Relaxed crystal structures

CsNaZrF6 (F-43m), relaxed in r2SCAN:
{"group": "F-43m", "cell": {"a": 8.775}, "sites": [["Cs", "4c", 0.25, 0.25, 0.25], ["Na", "4b", 0.5, 0.5, 0.5], ["Zr", "4a", 0, 0, 0], ["F", "24f", 0.2304, 0, 0]]}

Cs2ZrF6 (P63mc), relaxed in r2SCAN:
{"group": "P6_3mc", "cell": {"a": 6.503, "c": 10.11}, "sites": [["Cs", "2b", "1/3", "2/3", 0.895], ["Cs", "2a", 0, 0, 0.6232], ["Zr", "2b", "1/3", "2/3", 0.2882], ["F", "6c", 0.1803, 0.8197, 0.3913], ["F", "6c", 0.4764, 0.5236, 0.168]]}

Cs2ZrF6 (R-3m), relaxed in r2SCAN:
{"group": "R-3m", "cell": {"a": 6.458, "c": 30.953}, "sites": [["Cs", "6c", 0, 0, 0.1322], ["Cs", "6c", 0, 0, 0.2935], ["Zr", "6c", 0, 0, 0.4232], ["F", "18h", 0.1536, 0.8464, 0.4574], ["F", "18h", 0.8557, 0.1443, 0.3843]]}

CsRbZrF6 (F-43m), relaxed in r2SCAN:
{"group": "F-43m", "cell": {"a": 9.054}, "sites": [["Cs", "4c", 0.25, 0.25, 0.25], ["Rb", "4d", 0.75, 0.75, 0.75], ["Zr", "4a", 0, 0, 0], ["F", "24f", 0.222, 0, 0]]}
